Relaxed surfaces of Cu2HgSiTe3S (Cm)

Miller indices refer to the conventional cell with roughly a = 8.5 Å, b = 8.6 Å, c = 7.1 Å, beta = 125.7°. A slab's termination, or an adsorbate's site, needn't be the most stable one. Unless it was free, the lattice is the bulk crystal's, which may come from another functional.

A (010) slab (6 Cu, 3 Hg, 3 S, 3 Si and 9 Te atoms), relaxed in r2SCAN+rVV10:
24
Lattice="6.9464 0 0 -2.1096 6.7258 0 0 0 26.4561" pbc="T T F"
Te 2.498 0.683 6.778
Cu 0.451 0.383 8.041
Te 1.925 4.162 8.748
Si 1.513 6.689 8.831
S 5.618 0.778 9.152
Hg -0.537 3.367 9.441
Te 2.29 0.737 10.859
Cu 4.713 6.694 10.874
Cu 2.191 3.296 11.201
Te 4.626 4.185 11.326
Te 6.168 0.866 13.228
Si -0.819 3.393 13.228
S 1.271 3.927 13.228
Hg 1.385 6.698 13.228
Te 4.626 4.185 15.131
Cu 2.191 3.296 15.255
Te 2.29 0.737 15.597
Cu 4.713 6.694 15.582
Hg -0.537 3.367 17.015
S 5.618 0.778 17.304
Si 1.513 6.689 17.625
Te 1.925 4.162 17.708
Cu 0.451 0.383 18.415
Te 2.498 0.683 19.678

A (111) slab (8 Cu, 4 Hg, 4 S, 4 Si and 12 Te atoms), relaxed in r2SCAN+rVV10 with the first 13 atoms held:
32
Lattice="5.897 0 0 -2.7711 10.4378 0 0 0 26.5684" pbc="T T F"
Si -1.502 7.961 10.873
S 3.195 9.677 11.295
Cu 1.359 1.073 11.649
Te -0.093 3.141 12.059
Hg 1.502 5.345 12.434
Te -0.094 7.579 12.918
Cu 1.826 9.303 13.067
Te 3.098 0.894 13.502
Si 4.317 2.999 14.059
S 3.117 4.715 14.481
Cu -1.49 6.549 14.835
Te 2.955 8.617 15.245
Hg 1.424 0.384 15.62
Te -0.041 0.709 6.974
S 0.058 4.433 7.885
Si 0.721 2.527 8.387
Te -0.294 8.158 8.669
Cu 1.046 6.06 8.996
Hg 1.629 10.053 9.029
Te 2.766 2.108 9.712
Cu 4.84 3.815 9.759
Te 3.179 5.811 10.258
Te -0.067 2.721 16.092
Cu 2.045 4.339 16.49
Te 0.275 6.361 16.717
Si 1.448 8.555 17.295
Cu 3.905 2.098 17.56
S 0.4 10.417 17.65
Hg 4.006 5.833 18.383
Cu -1.331 9.544 18.53
Te 2.552 3.632 18.911
Te 2.748 8.236 19.436

A (11-2) slab (8 Cu, 4 Hg, 4 S, 4 Si and 12 Te atoms), relaxed in r2SCAN+rVV10 with the first 13 atoms held:
32
Lattice="5.897 0 0 -3.0043 10.5417 0 0 0 26.5813" pbc="T T F"
Hg 1.347 7.783 10.985
Te 3.02 5.648 11.417
Te 2.677 1.72 11.911
Cu 1.281 3.893 12.035
Si -1.735 10.247 12.427
Te -0.249 8.374 13.142
Cu -1.378 6.109 13.439
S -0.009 4.346 13.847
Hg 4.273 2.223 14.14
Te 0.05 0.088 14.571
Te 2.599 6.702 15.065
Cu 1.203 8.874 15.19
Si 1.191 4.687 15.581
S 3.106 4.945 7.507
Te 3.426 0.587 7.644
Cu 1.591 6.339 8.087
Hg 1.795 2.599 8.331
Te -0.417 7.549 8.692
Si 4.28 5.342 9.214
Cu -1.122 10.164 9.323
Cu 4.311 1.032 10.014
Te -0.248 3.341 9.999
S 2.979 10.022 10.637
Te 2.618 2.719 16.311
Cu 1.466 0.475 16.698
S -0.158 9.246 16.969
Cu 4.714 3.05 17.536
Hg 3.956 6.777 17.52
Te 0.174 5.087 17.861
Si 1.531 9.498 18.169
Te -0.199 1.05 18.601
Te 2.473 7.788 19.611

A (111) slab (12 Cu, 6 Hg, 6 S, 6 Si and 18 Te atoms), relaxed in r2SCAN+rVV10 with the first 16 atoms held:
48
Lattice="5.897 0 0 -2.7711 10.4378 0 0 0 32.9402" pbc="T T F"
Te 3.098 0.894 13.502
Si 4.317 2.999 14.059
S 3.117 4.715 14.481
Cu -1.49 6.549 14.835
Te 2.955 8.617 15.245
Hg 1.424 0.384 15.62
Te -0.172 2.617 16.104
Cu 1.748 4.341 16.253
Te 0.249 6.37 16.688
Si 1.469 8.475 17.245
S 0.268 10.191 17.667
Cu 4.329 1.588 18.021
Te 2.877 3.655 18.431
Hg -1.424 5.86 18.805
Te 2.876 8.093 19.289
Cu -1.101 9.817 19.438
Te -0.043 0.742 6.922
S 0.082 4.465 7.821
Si 0.723 2.555 8.341
Te -0.261 8.192 8.608
Cu 1.075 6.089 8.935
Hg 1.659 10.092 9.002
Te 2.77 2.13 9.671
Cu 4.858 3.836 9.689
Te 3.208 5.831 10.198
Si -1.463 7.982 10.805
S 3.188 9.686 11.255
Cu 1.413 1.043 11.605
Te -0.099 3.099 11.98
Hg 1.549 5.312 12.374
Te -0.07 7.555 12.886
Cu 1.838 9.306 13.043
Te 0.195 1.423 19.856
Si 1.406 3.56 20.511
S 0.185 5.27 20.973
Cu 1.561 7.054 21.292
Te 0.01 9.078 21.613
Hg 4.252 0.944 21.885
Te 2.902 3.266 22.551
Cu -0.871 4.874 22.976
Te 3.245 6.889 23.199
Si -1.494 9.111 23.67
S 0.193 0.52 23.914
Cu 0.972 2.617 24.007
Hg 1.04 6.403 24.858
Cu 1.631 10.106 24.889
Te -0.35 4.155 25.384
Te -0.2 8.844 25.827

A (11-2) slab (12 Cu, 6 Hg, 6 S, 6 Si and 18 Te atoms), relaxed in r2SCAN+rVV10 with the first 16 atoms held:
48
Lattice="5.897 0 0 -3.0043 10.5417 0 0 0 32.8903" pbc="T T F"
Cu -1.378 6.109 13.439
S -0.009 4.346 13.847
Hg 4.273 2.223 14.14
Te 0.05 0.088 14.571
Te 2.599 6.702 15.065
Cu 1.203 8.874 15.19
Si 1.191 4.687 15.581
Te 2.678 2.814 16.297
Cu 1.549 0.549 16.593
S -0.086 9.327 17.002
Hg -1.702 7.205 17.294
Te -0.028 5.07 17.725
Te 5.525 1.142 18.22
Cu 4.13 3.314 18.344
Si 1.114 9.669 18.736
Te 2.6 7.796 19.451
S 2.967 4.918 7.523
Te 3.423 0.552 7.594
Cu 1.506 6.354 8.175
Hg 1.739 2.515 8.302
Te -0.581 7.537 8.545
Si 4.197 5.308 9.189
Cu -1.134 10.199 9.306
Te -0.298 3.315 9.946
Cu 4.253 1.002 9.985
S 2.944 10.01 10.583
Hg 1.241 7.707 10.734
Te 2.992 5.637 11.415
Te 2.681 1.724 11.898
Cu 1.21 3.874 11.958
Si -1.778 10.24 12.367
Te -0.213 8.359 13.062
Cu 1.447 5.555 19.757
S 2.818 3.801 20.132
Hg 1.207 1.689 20.484
Te -0.17 10.024 20.897
Te -0.42 6.107 21.442
Cu -1.884 8.265 21.683
Si 3.991 4.127 21.915
Te -0.493 2.14 22.615
Cu 1.24 10.458 23.001
S 2.489 8.621 23.297
Cu 1.624 2.439 23.807
Hg 0.881 6.133 23.961
Te 2.994 4.45 24.206
Si -1.577 8.832 24.285
Te 2.526 0.4 24.859
Te -0.721 7.199 25.891
